Relaxed point defects in Sc4Hf3O12 (R3)

Each is one defect in a periodic cell, named by the atoms that it adds and removes. Nearby atoms may have rearranged, and its site needn't be the most stable one. Unless it was free, the lattice is the bulk crystal's, which may come from another functional.

One interstitial Cu atom (CuHf18O72Sc24, charge +3, atomic moments summing to 1.9 μB), loosely relaxed in r2SCAN:
115
Lattice="0 -10.8062 -2.888 -9.3585 -5.4031 2.888 0 5.4031 -11.5518" pbc="T T T"
O -1.21 -3.971 -13.477
O -0.64 -1.697 -12.064
O -1.116 1.403 -12.061
O -5.796 -6.717 -12.045
Hf -6.848 -8.509 -11.65
Hf -3.915 -6.013 -11.682
Hf -2.185 -0.416 -11.713
Sc -9.338 -10.812 -11.466
Sc -4.638 -2.715 -11.519
Sc -1.354 -3.673 -11.403
O -8.177 -6.933 -11.014
O -1.895 -5.642 -11.032
O -3.508 1.163 -11.033
O -5.342 -4.466 -10.604
O -2.808 -2.389 -10.61
O -0.633 3.627 -10.595
O -6.451 -8.309 -9.657
O -3.922 -6.486 -9.674
O -1.789 -0.196 -9.698
O -0.663 -7.115 -9.165
O -7.579 -5.128 -9.156
O -1.12 -4.008 -9.169
O -5.312 1.021 -9.153
O -2.892 2.974 -9.178
Hf -7.894 -7.113 -8.809
Hf -2.199 -5.777 -8.815
Hf -8.592 -3.316 -8.776
Hf -3.205 0.988 -8.82
Sc -0.002 -0.007 -8.66
Sc -4.681 -8.109 -8.594
Sc -2.508 -2.388 -8.564
Sc -0.806 3.363 -8.551
Sc -7.151 -10.485 -8.512
Sc -5.494 -4.762 -8.538
Sc -6.065 -0.972 -8.512
O -3.524 -4.233 -8.153
O -8.586 -9.036 -8.118
O -6.568 -2.95 -8.111
O -3.922 -0.924 -8.13
O -0.658 -1.794 -7.786
O -1.211 1.46 -7.781
O -5.321 -9.893 -7.698
O -2.828 -7.797 -7.662
O -5.872 -6.658 -7.723
O -7.48 0.312 -7.686
O -8.278 -6.855 -6.796
O -1.772 -5.553 -6.799
O -8.622 -3.759 -6.785
O -3.522 1.224 -6.729
O -5.315 -4.395 -6.269
O -2.857 -2.439 -6.274
O -5.78 -1.312 -6.254
O -7.59 -10.551 -6.244
O -1.043 -9.551 -6.19
Hf -7.935 -12.496 -5.934
Hf -8.61 -8.674 -5.936
Hf -3.251 -4.429 -5.929
Hf -6.882 -3.132 -5.928
Hf -3.927 -0.638 -5.935
Sc -0.78 -2.247 -5.809
Sc -1.548 1.8 -5.81
Sc -6.048 -6.388 -5.684
Sc -5.513 -10.167 -5.635
Sc -2.517 -7.803 -5.618
O -3.912 -6.37 -5.269
O -3.496 -9.688 -5.245
O -6.599 -8.355 -5.249
O -8.172 -1.553 -5.238
O -1.734 -0.266 -5.246
O -0.646 -7.201 -4.855
O -7.476 -5.085 -4.894
O -5.861 -12.055 -4.824
O -1.18 -3.972 -4.776
O -8.319 -12.252 -3.934
O -3.649 -4.187 -3.911
O -3.93 -1.109 -3.936
O -1.806 -11.061 -3.824
O -8.656 -9.072 -3.841
O -6.516 -2.972 -3.838
O -5.325 -9.762 -3.384
O -2.874 -7.846 -3.398
O -5.806 -6.677 -3.401
O -0.544 -1.55 -3.312
Hf -3.208 -9.818 -2.985
Hf -6.835 -8.497 -3.046
Hf -3.886 -6.024 -3.042
Hf -8.606 -13.959 -2.888
Sc -7.01 -4.971 -2.922
Hf -2.31 -0.503 -2.893
Sc -9.352 -10.795 -2.837
Sc -4.677 -2.722 -2.836
Sc -6.017 -11.756 -2.745
Sc -0.779 -7.502 -2.734
Sc -1.331 -3.719 -2.725
O -6.608 -13.749 -2.364
O -3.936 -11.743 -2.37
O -8.259 -6.766 -2.389
O -1.878 -5.646 -2.386
O -8.706 -3.767 -2.37
O -2.78 -2.391 -1.97
O -7.483 -10.492 -1.941
O -5.316 -4.456 -1.891
Cu -9.347 -5.404 -1.489
O -6.43 -8.247 -1.061
O -3.621 -9.577 -1.003
O -3.918 -6.474 -1.033
O -8.639 -14.506 -0.925
O -7.728 -5.121 -0.425
Hf -7.757 -7.167 0.003
Sc -7.153 -10.525 0.143
Sc -5.443 -4.72 0.161
Sc -2.46 -2.362 0.152
O -8.575 -9.007 0.521
O -5.88 -6.629 0.925
O -8.212 -6.87 1.958

One interstitial Cu atom (CuHf18O72Sc24, charge -1), loosely relaxed in r2SCAN:
115
Lattice="0 -10.8062 -2.888 -9.3585 -5.4031 2.888 0 5.4031 -11.5518" pbc="T T T"
Sc 0 -5.388 -14.42
O -1.192 -3.948 -13.486
O -5.813 -6.675 -12.065
O -0.646 -1.68 -12.059
O -1.135 1.397 -12.035
Hf -6.891 -8.473 -11.699
Hf -3.917 -6.01 -11.729
Hf -2.201 -0.416 -11.688
Sc -4.656 -2.719 -11.507
Sc -1.353 -3.682 -11.427
O -1.89 -5.658 -11.08
O -3.53 1.134 -11.026
O -5.31 -4.481 -10.573
O -2.798 -2.415 -10.623
O -5.848 -1.269 -10.589
O -0.673 3.642 -10.635
O -6.484 -8.243 -9.695
O -3.902 -6.513 -9.731
O -1.803 -0.239 -9.659
O -0.669 -7.137 -9.158
O -1.117 -4.055 -9.226
O -5.366 1.026 -9.16
O -2.946 2.986 -9.239
O -7.581 -5.11 -9.146
Hf -3.233 0.981 -8.858
Hf -7.923 -7.082 -8.8
Hf -2.193 -5.804 -8.833
Hf -8.621 -3.29 -8.777
Sc -4.715 -8.083 -8.632
Sc -2.52 -2.386 -8.584
Sc -0.809 3.353 -8.594
Sc -7.184 -10.511 -8.513
Sc -5.502 -4.732 -8.517
Sc -6.095 -0.955 -8.532
Sc -0.006 -0.004 -8.419
O -3.513 -4.243 -8.189
O -8.594 -9.026 -8.148
O -6.6 -2.941 -8.123
O -3.955 -0.924 -8.136
O -0.679 -1.916 -7.854
O -1.351 1.528 -7.868
O -5.355 -9.867 -7.735
O -2.908 -7.736 -7.674
O -5.876 -6.632 -7.731
O -7.518 0.321 -7.683
O -8.3 -6.843 -6.788
O -1.758 -5.541 -6.831
O -8.664 -3.736 -6.753
O -3.628 1.267 -6.802
O -7.577 -10.525 -6.277
O -1.106 -9.399 -6.251
O -5.275 -4.36 -6.322
O -2.873 -2.422 -6.283
O -5.838 -1.306 -6.268
Hf -8.613 -8.682 -5.958
Hf -7.898 -12.512 -5.895
Hf -3.218 -4.41 -5.932
Hf -6.883 -3.132 -5.944
Hf -3.961 -0.597 -5.913
Sc -1.648 1.77 -5.853
Sc -0.728 -2.255 -5.838
Sc -5.502 -10.187 -5.657
Sc -5.988 -6.401 -5.677
Sc -0.008 -5.412 -5.706
Sc -2.475 -7.827 -5.647
O -3.536 -9.641 -5.265
O -3.894 -6.337 -5.26
O -6.596 -8.347 -5.25
O -8.194 -1.556 -5.225
O -2.126 -0.123 -5.126
O -7.35 -5.061 -4.975
O -5.908 -12.066 -4.83
O -0.656 -7.167 -4.823
O -1.225 -4.009 -4.78
O -8.294 -12.18 -3.88
O -1.79 -10.97 -3.908
O -8.656 -9.137 -3.893
O -3.671 -4.161 -3.927
O -6.456 -2.94 -3.9
O -4.038 -1.074 -3.879
O -5.325 -9.798 -3.4
O -2.885 -7.838 -3.396
O -5.793 -6.693 -3.387
O -0.65 -1.65 -3.342
Hf -8.606 -14.059 -3.029
Hf -3.231 -9.818 -3.046
Hf -6.871 -8.521 -3.013
Hf -3.892 -5.999 -3.035
Sc -7.006 -4.925 -2.958
Hf -2.234 -0.416 -3.045
Sc -6.078 -11.755 -2.765
Sc -0.808 -7.463 -2.752
Sc -4.663 -2.706 -2.816
Cu -9.354 -5.371 -2.652
Sc -1.339 -3.637 -2.747
O -6.591 -13.721 -2.359
O -3.945 -11.743 -2.412
O -1.898 -5.626 -2.372
O -8.174 -7.137 -2.228
O -8.36 -3.529 -2.201
O -7.498 -10.462 -1.936
O -5.256 -4.466 -1.883
O -2.816 -2.382 -1.939
O -8.626 -14.535 -0.986
O -3.622 -9.581 -1.033
O -6.411 -8.355 -0.978
O -3.905 -6.513 -1.035
O -7.592 -5.148 -0.401
Hf -7.87 -7.128 -0.132
Sc -7.139 -10.449 0.134
Sc -2.508 -2.394 0.133
Sc -5.545 -4.756 0.151
O -8.205 -12.295 0.508
O -8.603 -9.028 0.547
O -8.257 -6.864 1.919

One interstitial Cu atom (CuHf18O72Sc24, atomic moments summing to 0.7 μB), loosely relaxed in r2SCAN:
115
Lattice="0 -10.8062 -2.888 -9.3585 -5.4031 2.888 0 5.4031 -11.5518" pbc="T T T"
O -1.197 -3.951 -13.491
O -5.812 -6.686 -12.069
O -0.649 -1.681 -12.064
O -1.129 1.404 -12.051
Hf -6.889 -8.485 -11.701
Hf -3.925 -6.001 -11.724
Hf -2.201 -0.409 -11.698
Sc -9.355 -10.798 -11.52
Sc -4.661 -2.709 -11.515
Sc -1.365 -3.667 -11.428
O -1.901 -5.641 -11.068
O -3.523 1.146 -11.027
O -5.324 -4.476 -10.594
O -2.81 -2.393 -10.614
O -5.864 -1.256 -10.6
O -0.657 3.636 -10.62
O -6.482 -8.262 -9.694
O -3.922 -6.494 -9.719
O -1.788 -0.207 -9.672
O -0.68 -7.103 -9.167
O -7.583 -5.117 -9.161
O -1.131 -4.017 -9.209
O -5.348 1.029 -9.161
O -2.92 2.986 -9.213
Hf -7.921 -7.092 -8.81
Hf -2.205 -5.781 -8.837
Hf -8.61 -3.29 -8.791
Hf -3.222 0.992 -8.843
Sc -4.716 -8.085 -8.628
Sc -2.516 -2.384 -8.566
Sc -0.815 3.363 -8.57
Sc -7.178 -10.503 -8.518
Sc -5.512 -4.745 -8.533
Sc -6.08 -0.957 -8.528
Sc -0.004 -0.002 -8.505
O -3.532 -4.234 -8.183
O -8.599 -9.029 -8.145
O -6.594 -2.938 -8.131
O -3.938 -0.913 -8.129
O -0.677 -1.857 -7.798
O -1.286 1.508 -7.807
O -5.348 -9.874 -7.732
O -2.898 -7.742 -7.676
O -5.891 -6.642 -7.726
O -7.507 0.317 -7.693
O -8.315 -6.847 -6.794
O -1.768 -5.54 -6.833
O -8.64 -3.756 -6.774
O -3.598 1.272 -6.781
O -7.587 -10.527 -6.274
O -1.117 -9.417 -6.271
O -5.308 -4.384 -6.313
O -2.883 -2.443 -6.282
O -5.819 -1.31 -6.267
Hf -7.904 -12.513 -5.913
Hf -8.618 -8.681 -5.948
Hf -3.242 -4.425 -5.938
Hf -6.883 -3.129 -5.936
Hf -3.943 -0.597 -5.921
Sc -0.767 -2.274 -5.79
Sc -1.611 1.802 -5.799
Sc -5.506 -10.177 -5.653
Sc -6.014 -6.391 -5.666
Sc -0.009 -5.423 -5.722
Sc -2.484 -7.831 -5.64
O -3.529 -9.657 -5.263
O -3.906 -6.351 -5.27
Cu -0.004 0.01 -5.259
O -6.608 -8.343 -5.246
O -8.19 -1.559 -5.229
O -2.026 -0.187 -5.192
O -7.408 -5.074 -4.909
O -5.9 -12.06 -4.842
O -0.651 -7.185 -4.84
O -1.22 -4.023 -4.781
O -8.29 -12.217 -3.896
O -1.789 -10.991 -3.904
O -8.671 -9.133 -3.886
O -3.674 -4.169 -3.935
O -6.463 -2.949 -3.885
O -3.995 -1.07 -3.9
O -5.33 -9.788 -3.404
O -2.882 -7.841 -3.406
O -5.785 -6.686 -3.389
O -0.636 -1.659 -3.373
Hf -8.613 -14.062 -3.027
Hf -3.23 -9.822 -3.044
Hf -6.878 -8.513 -3.026
Hf -3.883 -6.006 -3.044
Hf -2.23 -0.433 -3.034
Sc -6.992 -4.946 -2.897
Sc -6.071 -11.759 -2.768
Sc -0.808 -7.468 -2.756
Sc -4.654 -2.701 -2.832
Sc -1.329 -3.649 -2.739
O -6.598 -13.728 -2.366
O -3.94 -11.742 -2.402
O -1.893 -5.63 -2.378
O -8.178 -7.042 -2.298
O -8.493 -3.568 -2.289
O -2.806 -2.379 -1.95
O -7.497 -10.466 -1.949
O -5.258 -4.449 -1.886
O -8.626 -14.55 -1.002
O -3.625 -9.571 -1.034
O -6.429 -8.32 -1.005
O -3.91 -6.499 -1.039
O -7.588 -5.132 -0.464
Hf -7.86 -7.121 -0.13
Sc -7.149 -10.468 0.128
Sc -2.493 -2.384 0.131
Sc -5.526 -4.745 0.154
O -8.204 -12.315 0.505
O -8.591 -9.024 0.532
O -8.268 -6.859 1.897

One interstitial Cu atom (CuHf18O72Sc24, charge +2, atomic moments summing to 1 μB), loosely relaxed in r2SCAN:
115
Lattice="0 -10.8062 -2.888 -9.3585 -5.4031 2.888 0 5.4031 -11.5518" pbc="T T T"
O -1.206 -3.961 -13.491
O -5.805 -6.696 -12.064
O -0.653 -1.685 -12.082
O -1.125 1.415 -12.081
Hf -6.868 -8.493 -11.687
Hf -3.922 -6.002 -11.707
Hf -2.199 -0.402 -11.729
Sc -9.353 -10.807 -11.494
Sc -4.641 -2.71 -11.528
Sc -1.366 -3.666 -11.426
O -8.19 -6.922 -11.042
O -1.903 -5.638 -11.048
O -5.338 -4.467 -10.617
O -2.809 -2.38 -10.618
O -0.646 3.63 -10.615
O -6.469 -8.291 -9.688
O -3.938 -6.479 -9.701
O -1.796 -0.182 -9.715
O -0.681 -7.109 -9.184
O -7.589 -5.118 -9.186
O -1.137 -4 -9.186
O -5.331 1.029 -9.175
O -2.902 2.981 -9.197
Hf -7.911 -7.103 -8.831
Hf -2.214 -5.779 -8.832
Hf -8.601 -3.298 -8.806
Hf -3.22 0.996 -8.844
Sc -0.008 0.001 -8.668
Sc -4.705 -8.099 -8.617
Sc -5.51 -4.754 -8.555
Sc -2.51 -2.384 -8.567
Sc -0.821 3.362 -8.563
Sc -7.163 -10.493 -8.529
Sc -6.07 -0.964 -8.526
O -3.537 -4.232 -8.175
O -8.596 -9.033 -8.144
O -6.582 -2.94 -8.137
O -3.928 -0.914 -8.144
O -0.663 -1.779 -7.787
O -1.227 1.463 -7.787
O -5.345 -9.876 -7.715
O -2.861 -7.762 -7.693
O -5.896 -6.647 -7.737
O -7.493 0.311 -7.702
O -8.311 -6.854 -6.822
O -1.782 -5.55 -6.82
O -8.624 -3.76 -6.808
O -3.564 1.252 -6.768
O -7.61 -10.557 -6.267
O -5.328 -4.39 -6.291
O -2.866 -2.44 -6.299
O -5.792 -1.315 -6.267
O -1.136 -9.432 -6.196
Hf -8.624 -8.678 -5.956
Hf -7.951 -12.512 -5.946
Hf -3.257 -4.423 -5.95
Hf -6.889 -3.125 -5.941
Hf -3.919 -0.619 -5.948
Sc -0.772 -2.235 -5.8
Sc -1.573 1.803 -5.797
Sc -6.043 -6.383 -5.683
Sc -0.005 -5.399 -5.746
Sc -5.535 -10.169 -5.647
Sc -2.499 -7.81 -5.637
O -3.541 -9.676 -5.258
O -6.619 -8.349 -5.263
O -3.918 -6.353 -5.285
O -8.189 -1.558 -5.253
O -1.859 -0.232 -5.263
O -7.486 -5.098 -4.892
O -5.889 -12.061 -4.837
O -0.64 -7.17 -4.845
O -1.188 -3.968 -4.799
Cu -0.002 -0.011 -4.46
O -8.347 -12.27 -3.954
O -1.812 -11.032 -3.865
O -8.679 -9.102 -3.886
O -3.654 -4.169 -3.937
O -6.525 -2.977 -3.855
O -3.966 -1.092 -3.942
O -5.331 -9.766 -3.399
O -2.874 -7.84 -3.418
O -5.789 -6.678 -3.422
O -0.562 -1.53 -3.383
Hf -6.874 -8.495 -3.053
Hf -3.887 -6.01 -3.067
Hf -3.228 -9.814 -3.019
Hf -2.311 -0.451 -2.952
Hf -8.638 -13.996 -2.934
Sc -7.019 -4.998 -2.9
Sc -4.684 -2.711 -2.854
Sc -6.031 -11.75 -2.763
Sc -0.794 -7.485 -2.752
Sc -1.339 -3.69 -2.749
O -6.62 -13.723 -2.37
O -3.94 -11.74 -2.388
O -8.186 -6.903 -2.404
O -1.886 -5.627 -2.403
O -8.719 -3.775 -2.391
O -7.497 -10.481 -1.97
O -2.786 -2.369 -1.994
O -5.301 -4.46 -1.914
O -6.42 -8.29 -1.051
O -3.911 -6.488 -1.059
O -8.644 -14.522 -0.961
O -3.614 -9.57 -1.021
O -7.638 -5.115 -0.461
Hf -7.763 -7.145 -0.056
Sc -7.157 -10.497 0.115
Sc -5.495 -4.715 0.147
Sc -2.476 -2.363 0.123
O -8.589 -8.996 0.496
O -3.524 -4.234 0.495
O -5.874 -6.642 0.919
O -8.239 -6.858 1.914

One interstitial Cu atom (CuHf36O144Sc48, charge +1), relaxed in r2SCAN:
229
Lattice="-4.6792 13.5078 -2.888 -9.3585 -10.8062 -2.888 0 5.4031 14.4398" pbc="T T T"
O -12.176 3.023 -4.799
O -11.142 5.223 -3.888
O -8.624 7.039 -3.889
O -10.003 -1.677 -3.374
O -10.482 1.406 -3.375
Hf -11.555 -0.404 -3.02
Hf -8.601 2.108 -3.024
Hf -6.883 7.7 -3.023
Sc -9.352 5.399 -2.826
Sc -4.678 13.505 -2.81
Sc -10.177 -7.47 -2.727
Sc -10.729 -3.661 -2.736
Sc -11.838 3.02 -2.73
Sc -6.046 4.444 -2.728
O -8.201 -6.94 -2.353
O -8.601 -3.633 -2.355
O -12.872 1.164 -2.352
O -6.584 2.468 -2.361
O -8.192 9.267 -2.36
O -13.282 4.473 -2.348
O -5.88 -1.252 -1.922
O -10.016 3.635 -1.91
O -7.49 5.719 -1.922
O -10.557 6.852 -1.918
O -5.327 11.732 -1.916
O -8.298 -1.458 -1.004
O -11.137 -0.181 -1.004
O -8.616 1.637 -1.007
O -3.62 6.652 -1.004
O -6.453 7.923 -1.009
O -3.937 9.743 -0.997
O -10.009 -7.085 -0.488
O -7.573 -5.131 -0.486
O -10.481 -3.999 -0.488
O -5.333 1.02 -0.486
O -12.263 2.98 -0.47
O -2.897 2.968 -0.489
O -5.799 4.101 -0.488
O -7.572 11.078 -0.491
Hf -7.906 -7.11 -0.14
Hf -8.599 -3.296 -0.143
Hf -12.581 0.993 -0.14
Hf -3.235 0.99 -0.123
Hf -6.881 2.299 -0.137
Hf -13.29 4.816 -0.147
Hf -3.92 4.817 -0.135
Hf -7.895 9.096 -0.139
Sc -5.49 -4.769 0.149
Sc -6.055 -0.966 0.15
Sc -9.35 0.002 0.056
Sc -7.149 5.715 0.147
Sc -10.705 7.131 0.137
Sc -4.672 8.103 0.063
Sc -2.48 -2.38 0.159
Sc -10.176 3.341 0.156
Sc -5.493 11.444 0.154
O -6.585 -2.941 0.539
O -3.933 -0.936 0.537
O -8.198 3.863 0.533
O -1.907 5.167 0.53
O -8.586 7.166 0.526
O -11.29 5.171 0.559
O -10.008 -1.766 0.966
O -7.494 0.31 0.974
O -1.207 1.449 0.975
O -10.556 1.457 0.967
O -5.323 6.33 0.965
O -2.811 8.423 0.969
O -5.879 9.556 0.967
O -8.305 -6.86 1.876
O -8.619 -3.766 1.876
O -3.631 1.24 1.886
O -6.462 2.518 1.88
O -3.941 4.34 1.885
O -13.355 4.376 1.917
O -8.301 9.345 1.878
O -5.316 -4.384 2.4
O -5.805 -1.311 2.418
O -10.005 3.737 2.402
O -7.557 5.67 2.395
O -10.462 6.835 2.403
O -5.325 11.83 2.396
Hf -6.878 -3.119 2.74
Hf -3.923 -0.598 2.75
Hf -2.2 5 2.744
Hf -8.556 7.501 2.746
Hf -6.876 13.105 2.747
Hf -7.899 3.691 2.75
Hf -11.553 5.006 2.756
Sc -9.354 -5.405 2.935
Sc -4.68 2.698 2.946
Sc -10.172 -2.039 3.021
Sc -7.16 0.315 3.04
Sc -10.724 1.748 3.034
Sc -1.373 1.737 3.041
Sc -5.482 6.034 3.037
Sc -2.477 8.427 3.035
Sc -6.038 9.847 3.036
Sc -9.32 10.824 2.953
O -8.188 -1.562 3.446
O -11.265 -0.221 3.413
O -1.909 -0.237 3.415
O -8.6 1.772 3.419
O -12.879 6.547 3.425
O -3.512 6.567 3.426
O -6.564 7.866 3.416
O -3.921 9.877 3.415
O -7.474 -5.092 3.814
O -10.568 -3.933 3.814
O -12.171 3.034 3.842
O -5.341 0.928 3.855
O -2.82 3.015 3.854
O -5.874 4.152 3.861
O -9.939 9.064 3.89
O -7.48 11.129 3.855
O -6.469 -2.954 4.806
O -3.939 -1.063 4.767
O -8.296 3.947 4.768
O -11.121 5.226 4.767
O -1.782 5.219 4.763
O -8.598 7.025 4.762
O -3.623 12.046 4.768
O -6.461 13.335 4.762
O -10.043 -1.677 5.29
O -7.591 0.266 5.29
O -10.486 1.418 5.28
O -1.13 1.398 5.285
O -5.317 6.427 5.303
O -12.263 8.386 5.302
O -2.897 8.384 5.284
O -5.804 9.503 5.286
Hf -7.915 -1.709 5.643
Hf -11.575 -0.363 5.635
Hf -8.601 2.116 5.639
Hf -3.214 6.401 5.629
Hf -6.875 7.699 5.641
Hf -3.921 10.208 5.636
Hf -12.533 6.387 5.688
Sc -6.986 -4.955 5.818
Sc -9.336 5.399 5.836
Sc -4.674 13.466 5.841
Sc -5.508 0.636 5.923
Sc -11.835 3.025 5.927
Sc -2.504 3.009 5.908
Sc -6.048 4.441 5.93
Sc -10.182 8.757 5.947
Sc -7.162 11.108 5.933
O -8.596 -3.631 6.311
O -3.533 1.155 6.299
O -6.59 2.466 6.306
O -3.91 4.49 6.333
O -8.199 9.259 6.314
O -8.613 12.557 6.297
Cu -9.359 -5.415 6.619
O -5.895 -1.258 6.731
O -10.008 3.635 6.741
O -0.667 3.616 6.701
O -7.485 5.714 6.748
O -10.564 6.852 6.739
O -5.335 11.721 6.745
O -5.89 14.882 6.78
O -11.142 -0.158 7.648
O -8.321 -1.446 7.653
O -8.624 1.641 7.656
O -12.963 6.65 7.686
O -3.569 6.675 7.692
O -6.47 7.92 7.661
O -3.935 9.735 7.652
O -5.341 1.011 8.167
O -2.882 2.942 8.177
O -12.255 2.977 8.178
O -5.794 4.095 8.178
O -10.016 9.127 8.173
O -7.584 11.08 8.177
Hf -3.256 0.959 8.522
Hf -6.888 2.295 8.529
Hf -3.922 4.801 8.533
Hf -7.913 9.095 8.529
Hf -11.564 10.405 8.543
Hf -8.608 12.913 8.534
Hf -8.623 -3.248 8.574
Sc -9.365 0.014 8.723
Sc -0.794 3.12 8.703
Sc -1.572 7.23 8.706
Sc -4.714 8.121 8.731
Sc -6.058 -0.962 8.815
Sc -10.175 3.344 8.817
Sc -7.163 5.716 8.82
Sc -10.736 7.142 8.826
Sc -5.513 11.454 8.824
Sc -6.035 15.246 8.837
O -6.608 -2.927 9.205
O -8.195 3.862 9.194
O -11.261 5.167 9.202
O -1.923 5.179 9.202
O -8.605 7.171 9.193
O -3.531 11.988 9.184
O -6.595 13.276 9.204
O -3.904 15.291 9.203
O -10.009 -1.774 9.626
O -7.5 0.315 9.629
O -10.56 1.458 9.635
O -5.325 6.323 9.622
O -5.899 9.564 9.633
O -2.878 8.466 9.667
O -3.649 1.232 10.535
O -6.468 2.512 10.546
O -3.946 4.316 10.54
O -8.317 9.345 10.546
O -8.633 -3.753 10.571
O -5.807 -1.3 11.066
O -0.637 3.729 11.086
O -7.576 5.675 11.062
O -1.13 6.792 11.085
O -5.327 11.829 11.063
O -5.798 14.915 11.06
Hf -7.905 3.691 11.418
Hf -3.227 11.804 11.42
Hf -3.919 15.616 11.433
Hf -2.237 4.96 11.463
Sc -4.688 2.685 11.609
Sc -7.163 0.317 11.703
Sc -5.508 6.042 11.705
Sc -2.494 8.41 11.726
O -3.525 6.543 12.092
O -3.918 9.879 12.093
O -5.335 0.925 12.522
O -2.818 3.021 12.514
O -1.797 5.202 13.462
